Relaxed structures: P63/mmc LaSeF(10-10) on I4/mmm SnF4(001)

1 cell of LaSeF(10-10) on 2 of SnF4(001), with [1-210] along [100]; the film is strained by −0.8% and −3.3% in the plane and +2.1% along its normal. The learned potential PET-MAD placed the film on the substrate, for up to three pairs of terminations. DFT then relaxed up to 6 Å on each side of the interface, with the rest of the substrate held and the rest of the film rigid, and the same atoms of each slab alone.

The interface (50 F, 10 La, 10 Se and 10 Sn atoms), relaxed in r2SCAN+rVV10:
80
Lattice="4.0647 0 0 0 8.1294 0 0 0 53.76" pbc="T T F"
F 4.053 0 7.244
F 4.053 4.065 7.244
F 4.063 2.03 9.106
F 2.028 4.061 9.107
Sn 4.061 4.061 9.121
F 4.063 6.095 9.106
F 2.028 8.126 9.107
Sn 4.061 8.126 9.121
F 4.061 0.003 11.012
F 4.061 4.067 11.012
F 2.03 2.034 11.145
F 2.03 6.099 11.145
F 2.032 0 13.036
F 0 2.032 13.036
Sn 2.032 2.032 13.036
F 2.032 4.065 13.036
F 0 6.097 13.036
Sn 2.032 6.097 13.036
F 0 0 14.939
F 2.032 2.032 14.936
F 0 4.065 14.939
F 2.032 6.097 14.936
Sn 0 0 16.839
F 2.032 0 16.839
F 0 2.032 16.839
Sn 0 4.065 16.839
F 2.032 4.065 16.839
F 0 6.097 16.839
F 0 0 18.739
F 2.032 2.032 18.742
F 0 4.065 18.739
F 2.032 6.097 18.742
F 2.032 0 20.642
F 0 2.032 20.642
Sn 2.032 2.032 20.642
F 2.032 4.065 20.642
F 0 6.097 20.642
Sn 2.032 6.097 20.642
F 2.033 2.031 22.541
F 2.033 6.101 22.544
F 0.003 0.006 22.564
F 0.001 4.064 22.565
Sn 0.005 0.008 24.455
F 2.037 0.063 24.522
F 2.037 4.015 24.524
Sn 0.004 4.069 24.456
F 0.004 6.104 24.538
F 0.005 2.039 24.575
F 0.005 4.093 26.371
F 0.005 8.116 26.37
F 2.038 6.105 26.734
La 0.005 6.106 28.033
Se 2.038 0.051 29.244
Se 2.038 4.033 29.245
La 0.005 2.042 30.444
F 0.005 6.107 30.464
F 2.038 2.042 31.716
La 2.037 6.107 31.711
Se 0.005 0.008 32.947
Se 0.005 4.077 32.947
La 2.037 2.043 34.146
F 2.037 6.106 34.196
F 0.005 2.043 35.406
La 0.005 6.108 35.456
Se 2.038 0.01 36.663
Se 2.037 4.076 36.659
La 0.005 2.043 37.866
F 0.005 6.106 37.916
F 2.037 2.043 39.126
La 2.037 6.108 39.176
Se 0.004 0.006 40.378
Se 0.002 4.075 40.374
La 2.039 2.043 41.587
F 2.035 6.109 41.616
F 0.007 2.041 42.845
La 4.064 6.105 42.899
Se 2.035 4.108 44.094
Se 2.036 8.102 44.096
La 0.003 2.041 45.242
F 2.037 2.041 46.513

The strained slab of P63/mmc LaSeF(10-10) alone (10 F, 10 La and 10 Se atoms), relaxed in r2SCAN+rVV10:
30
Lattice="4.0647 0 0 0 8.1294 0 0 0 33.6" pbc="T T F"
F 2.036 6.107 6.949
La 0.003 6.107 8.218
Se 2.035 0.055 9.34
Se 2.036 4.029 9.34
La 0.003 2.042 10.585
F 0.004 6.108 10.606
F 2.035 2.04 11.841
La 2.037 6.107 11.868
Se 0.004 0.011 13.073
Se 0.004 4.074 13.073
La 2.037 2.043 14.286
F 2.037 6.106 14.335
F 0.004 2.043 15.546
La 0.004 6.107 15.596
Se 2.038 0.01 16.803
Se 2.037 4.075 16.798
La 0.004 2.043 18.005
F 0.004 6.106 18.055
F 2.037 2.043 19.265
La 2.036 6.107 19.315
Se 0.003 0.006 20.517
Se 0.002 4.075 20.514
La 2.038 2.043 21.727
F 2.035 6.109 21.756
F 0.006 2.04 22.985
La 4.064 6.105 23.038
Se 2.034 4.108 24.234
Se 2.035 8.102 24.235
La 0.003 2.041 25.382
F 2.036 2.041 26.653
